Relaxed crystal structures

Cd24Be7SnO32 (Cm), relaxed in HSE06:
{"group": "Cm", "cell": {"a": 16.023, "b": 13.527, "c": 10.887, "beta": 132.74}, "sites": [["Cd", "2a", 0, 0, 0], ["Cd", "2a", 0.0029, 0, 0.4779], ["Cd", "2a", 0.4957, 0, 0.9817], ["Cd", "2a", 0.4986, 0, 0.4854], ["Cd", "4b", 0.0751, 0.3759, 0.3082], ["Cd", "4b", 0.0881, 0.3802, 0.8237], ["Cd", "4b", 0.0886, 0.1259, 0.3232], ["Cd", "4b", 0.0915, 0.1288, 0.8225], ["Cd", "4b", 0.2556, 0.3662, 0.2354], ["Cd", "4b", 0.2569, 0.3695, 0.7478], ["Cd", "4b", 0.2602, 0.1247, 0.2418], ["Cd", "4b", 0.2611, 0.1277, 0.7462], ["Cd", "4b", 0.3492, 0.251, 0.0846], ["Cd", "4b", 0.3581, 0.2325, 0.5882], ["Be", "2a", 0.3331, 0, 0.5666], ["Be", "2a", 0.3337, 0, 0.0651], ["Be", "2a", 0.8358, 0, 0.0664], ["Be", "4b", 0.0095, 0.2497, 0.4907], ["Be", "4b", 0.0115, 0.2504, 0.9935], ["Sn", "2a", 0.8228, 0, 0.5684], ["O", "2a", 0.3312, 0, 0.9115], ["O", "2a", 0.3327, 0, 0.4136], ["O", "2a", 0.4658, 0, 0.2514], ["O", "2a", 0.4695, 0, 0.7531], ["O", "2a", 0.8297, 0, 0.9088], ["O", "2a", 0.8328, 0, 0.3955], ["O", "2a", 0.9727, 0, 0.2478], ["O", "2a", 0.9881, 0, 0.7791], ["O", "4b", 0.0109, 0.2483, 0.3419], ["O", "4b", 0.0177, 0.2514, 0.848], ["O", "4b", 0.0754, 0.3524, 0.6108], ["O", "4b", 0.0766, 0.3548, 0.1072], ["O", "4b", 0.0779, 0.145, 0.6078], ["O", "4b", 0.0802, 0.1472, 0.1127], ["O", "4b", 0.2584, 0.3637, 0.5412], ["O", "4b", 0.2662, 0.0996, 0.551], ["O", "4b", 0.2689, 0.1049, 0.0494], ["O", "4b", 0.2688, 0.3964, 0.0491], ["O", "4b", 0.3747, 0.249, 0.4045], ["O", "4b", 0.377, 0.2494, 0.9113]]}

PbCd24Be7O32 (Cm), relaxed in HSE06:
{"group": "Cm", "cell": {"a": 16.021, "b": 13.564, "c": 10.872, "beta": 132.52}, "sites": [["Pb", "2a", 0, 0, 0], ["Cd", "2a", 0.1773, 0, 0.4559], ["Cd", "2a", 0.1774, 0, 0.9266], ["Cd", "2a", 0.6699, 0, 0.4358], ["Cd", "2a", 0.6701, 0, 0.9359], ["Cd", "4b", 0.0221, 0.2481, 0.5392], ["Cd", "4b", 0.0314, 0.2662, 0.0503], ["Cd", "4b", 0.2464, 0.3704, 0.7661], ["Cd", "4b", 0.2597, 0.3799, 0.2763], ["Cd", "4b", 0.264, 0.1262, 0.7787], ["Cd", "4b", 0.2712, 0.129, 0.291], ["Cd", "4b", 0.4295, 0.366, 0.6877], ["Cd", "4b", 0.431, 0.367, 0.2063], ["Cd", "4b", 0.4342, 0.1261, 0.2025], ["Cd", "4b", 0.4362, 0.1271, 0.703], ["Be", "2a", 0.009, 0, 0.5353], ["Be", "2a", 0.507, 0, 0.0252], ["Be", "2a", 0.5123, 0, 0.5319], ["Be", "4b", 0.1823, 0.2488, 0.4517], ["Be", "4b", 0.1873, 0.2509, 0.9571], ["O", "2a", 0.0034, 0, 0.6823], ["O", "2a", 0.0079, 0, 0.2079], ["O", "2a", 0.1463, 0, 0.6274], ["O", "2a", 0.1827, 0, 0.1362], ["O", "2a", 0.506, 0, 0.1772], ["O", "2a", 0.5071, 0, 0.6779], ["O", "2a", 0.6434, 0, 0.1118], ["O", "2a", 0.6468, 0, 0.6159], ["O", "4b", 0.0485, 0.2496, 0.2677], ["O", "4b", 0.0531, 0.2522, 0.7706], ["O", "4b", 0.1807, 0.2449, 0.5997], ["O", "4b", 0.1929, 0.2507, 0.1145], ["O", "4b", 0.2472, 0.3533, 0.4645], ["O", "4b", 0.2525, 0.356, 0.9752], ["O", "4b", 0.2537, 0.145, 0.4749], ["O", "4b", 0.2557, 0.1492, 0.9723], ["O", "4b", 0.4196, 0.3498, 0.8792], ["O", "4b", 0.4411, 0.0989, 0.9077], ["O", "4b", 0.4411, 0.3966, 0.4183], ["O", "4b", 0.4493, 0.1049, 0.4185]]}

HgCd24Be7O32 (Cm), relaxed in HSE06:
{"group": "Cm", "cell": {"a": 16.032, "b": 13.522, "c": 10.884, "beta": 132.64}, "sites": [["Hg", "2a", 0, 0, 0], ["Cd", "2a", 0.1689, 0, 0.4421], ["Cd", "2a", 0.1711, 0, 0.9165], ["Cd", "2a", 0.6628, 0, 0.4252], ["Cd", "2a", 0.6636, 0, 0.9257], ["Cd", "4b", 0.0168, 0.2486, 0.5298], ["Cd", "4b", 0.0226, 0.2614, 0.0365], ["Cd", "4b", 0.2418, 0.3713, 0.7588], ["Cd", "4b", 0.2516, 0.3792, 0.2645], ["Cd", "4b", 0.2568, 0.1252, 0.7675], ["Cd", "4b", 0.2643, 0.1288, 0.2798], ["Cd", "4b", 0.4229, 0.3666, 0.6753], ["Cd", "4b", 0.4243, 0.3671, 0.1971], ["Cd", "4b", 0.4276, 0.1264, 0.1913], ["Cd", "4b", 0.4292, 0.1266, 0.6918], ["Be", "2a", 0.0019, 0, 0.525], ["Be", "2a", 0.5007, 0, 0.015], ["Be", "2a", 0.5061, 0, 0.521], ["Be", "4b", 0.1761, 0.249, 0.4409], ["Be", "4b", 0.1802, 0.2508, 0.9457], ["O", "2a", 0.1389, 0, 0.616], ["O", "2a", 0.1799, 0, 0.1252], ["O", "2a", 0.499, 0, 0.1657], ["O", "2a", 0.5007, 0, 0.6669], ["O", "2a", 0.6363, 0, 0.1002], ["O", "2a", 0.6408, 0, 0.6058], ["O", "2a", 0.9978, 0, 0.6734], ["O", "2a", 0.9988, 0, 0.2031], ["O", "4b", 0.0421, 0.2496, 0.2564], ["O", "4b", 0.046, 0.2523, 0.7597], ["O", "4b", 0.1762, 0.2459, 0.5909], ["O", "4b", 0.1846, 0.2503, 0.1019], ["O", "4b", 0.2405, 0.3537, 0.454], ["O", "4b", 0.2456, 0.3559, 0.9644], ["O", "4b", 0.2472, 0.1452, 0.4638], ["O", "4b", 0.2493, 0.1499, 0.961], ["O", "4b", 0.4156, 0.3599, 0.8695], ["O", "4b", 0.4337, 0.3959, 0.4096], ["O", "4b", 0.4347, 0.1004, 0.8976], ["O", "4b", 0.4431, 0.105, 0.4075]]}

CaCd24Be7O32 (Cm), relaxed in HSE06:
{"group": "Cm", "cell": {"a": 16.029, "b": 13.518, "c": 10.875, "beta": 132.62}, "sites": [["Ca", "2a", 0, 0, 0], ["Cd", "2a", 0.1652, 0, 0.4337], ["Cd", "2a", 0.1693, 0, 0.9085], ["Cd", "2a", 0.6594, 0, 0.4156], ["Cd", "2a", 0.6604, 0, 0.9134], ["Cd", "4b", 0.0136, 0.2489, 0.5202], ["Cd", "4b", 0.0171, 0.26, 0.0216], ["Cd", "4b", 0.2402, 0.3701, 0.7484], ["Cd", "4b", 0.2464, 0.379, 0.2525], ["Cd", "4b", 0.2532, 0.1251, 0.7572], ["Cd", "4b", 0.2624, 0.1279, 0.2691], ["Cd", "4b", 0.4182, 0.3654, 0.6635], ["Cd", "4b", 0.4207, 0.3677, 0.1896], ["Cd", "4b", 0.4254, 0.1262, 0.6805], ["Cd", "4b", 0.4253, 0.1271, 0.1804], ["Be", "2a", 0.4974, 0, 0.0039], ["Be", "2a", 0.5037, 0, 0.5108], ["Be", "2a", 0.9979, 0, 0.5169], ["Be", "4b", 0.172, 0.2482, 0.4288], ["Be", "4b", 0.1771, 0.251, 0.9355], ["O", "2a", 0.1348, 0, 0.6069], ["O", "2a", 0.175, 0, 0.1141], ["O", "2a", 0.4963, 0, 0.1553], ["O", "2a", 0.4969, 0, 0.6553], ["O", "2a", 0.6323, 0, 0.0875], ["O", "2a", 0.6387, 0, 0.5976], ["O", "2a", 0.9955, 0, 0.1935], ["O", "2a", 0.9946, 0, 0.6666], ["O", "4b", 0.0382, 0.2481, 0.244], ["O", "4b", 0.0427, 0.2527, 0.7496], ["O", "4b", 0.1721, 0.245, 0.579], ["O", "4b", 0.181, 0.2499, 0.0912], ["O", "4b", 0.2359, 0.3533, 0.4424], ["O", "4b", 0.2428, 0.3558, 0.954], ["O", "4b", 0.2436, 0.1446, 0.4521], ["O", "4b", 0.2464, 0.15, 0.9511], ["O", "4b", 0.4137, 0.3639, 0.8599], ["O", "4b", 0.4295, 0.3958, 0.4013], ["O", "4b", 0.4309, 0.1005, 0.8865], ["O", "4b", 0.4409, 0.105, 0.397]]}

Cd24ZnBe7O32 (Cm), relaxed in HSE06:
{"group": "Cm", "cell": {"a": 15.99, "b": 13.446, "c": 10.863, "beta": 132.76}, "sites": [["Cd", "2a", 0, 0, 0], ["Cd", "2a", 0.0003, 0, 0.4992], ["Cd", "2a", 0.4954, 0, 0.0035], ["Cd", "2a", 0.4965, 0, 0.4891], ["Cd", "4b", 0.1442, 0.2441, 0.8934], ["Cd", "4b", 0.1464, 0.2506, 0.3951], ["Cd", "4b", 0.2353, 0.1268, 0.2339], ["Cd", "4b", 0.2356, 0.1269, 0.734], ["Cd", "4b", 0.239, 0.3692, 0.2435], ["Cd", "4b", 0.2385, 0.3689, 0.7297], ["Cd", "4b", 0.4035, 0.1263, 0.6508], ["Cd", "4b", 0.4086, 0.1238, 0.1577], ["Cd", "4b", 0.4118, 0.3784, 0.6598], ["Cd", "4b", 0.4164, 0.3737, 0.1629], ["Zn", "2a", 0.6613, 0, 0.9113], ["Be", "2a", 0.1592, 0, 0.4059], ["Be", "2a", 0.1624, 0, 0.9095], ["Be", "2a", 0.6618, 0, 0.4031], ["Be", "4b", 0.4841, 0.2505, 0.9801], ["Be", "4b", 0.4864, 0.2493, 0.4832], ["O", "2a", 0.0245, 0, 0.3212], ["O", "2a", 0.0273, 0, 0.8255], ["O", "2a", 0.1638, 0, 0.2592], ["O", "2a", 0.1642, 0, 0.7594], ["O", "2a", 0.5037, 0, 0.8106], ["O", "2a", 0.5259, 0, 0.316], ["O", "2a", 0.6648, 0, 0.2543], ["O", "2a", 0.6651, 0, 0.7366], ["O", "4b", 0.1187, 0.2486, 0.1662], ["O", "4b", 0.1209, 0.2505, 0.6686], ["O", "4b", 0.224, 0.1047, 0.5211], ["O", "4b", 0.2292, 0.1022, 0.0268], ["O", "4b", 0.2298, 0.3957, 0.519], ["O", "4b", 0.2389, 0.3778, 0.0416], ["O", "4b", 0.4156, 0.148, 0.9634], ["O", "4b", 0.4169, 0.1454, 0.4625], ["O", "4b", 0.418, 0.3551, 0.9624], ["O", "4b", 0.421, 0.3539, 0.4679], ["O", "4b", 0.4804, 0.2503, 0.825], ["O", "4b", 0.4851, 0.2474, 0.3311]]}

MgCd24Be7O32 (Cm), relaxed in HSE06:
{"group": "Cm", "cell": {"a": 15.987, "b": 13.444, "c": 10.863, "beta": 132.77}, "sites": [["Mg", "2a", 0, 0, 0], ["Cd", "2a", 0.1645, 0, 0.4211], ["Cd", "2a", 0.1663, 0, 0.908], ["Cd", "2a", 0.6611, 0, 0.4115], ["Cd", "2a", 0.6615, 0, 0.9098], ["Cd", "4b", 0.0148, 0.2496, 0.5152], ["Cd", "4b", 0.0165, 0.2556, 0.0157], ["Cd", "4b", 0.2455, 0.3733, 0.7476], ["Cd", "4b", 0.2489, 0.3784, 0.2501], ["Cd", "4b", 0.2524, 0.1237, 0.7525], ["Cd", "4b", 0.258, 0.1259, 0.2592], ["Cd", "4b", 0.4221, 0.3689, 0.6666], ["Cd", "4b", 0.423, 0.3694, 0.1817], ["Cd", "4b", 0.426, 0.1271, 0.1762], ["Cd", "4b", 0.4259, 0.1266, 0.6763], ["Be", "2a", 0.4989, 0, 0.0007], ["Be", "2a", 0.5023, 0, 0.5043], ["Be", "2a", 0.9994, 0, 0.5078], ["Be", "4b", 0.1747, 0.249, 0.4267], ["Be", "4b", 0.1773, 0.2506, 0.9303], ["O", "2a", 0.1351, 0, 0.594], ["O", "2a", 0.1565, 0, 0.0993], ["O", "2a", 0.4974, 0, 0.1511], ["O", "2a", 0.4974, 0, 0.6508], ["O", "2a", 0.6338, 0, 0.084], ["O", "2a", 0.6373, 0, 0.5897], ["O", "2a", 0.9962, 0, 0.1731], ["O", "2a", 0.9967, 0, 0.6569], ["O", "4b", 0.0404, 0.2491, 0.2411], ["O", "4b", 0.0426, 0.2516, 0.7442], ["O", "4b", 0.176, 0.2472, 0.5788], ["O", "4b", 0.1808, 0.2502, 0.0853], ["O", "4b", 0.2401, 0.3538, 0.4422], ["O", "4b", 0.2444, 0.1453, 0.4475], ["O", "4b", 0.2437, 0.355, 0.9481], ["O", "4b", 0.2458, 0.148, 0.947], ["O", "4b", 0.4231, 0.379, 0.8693], ["O", "4b", 0.4313, 0.3957, 0.3918], ["O", "4b", 0.4319, 0.1022, 0.8834], ["O", "4b", 0.4375, 0.1046, 0.3889]]}
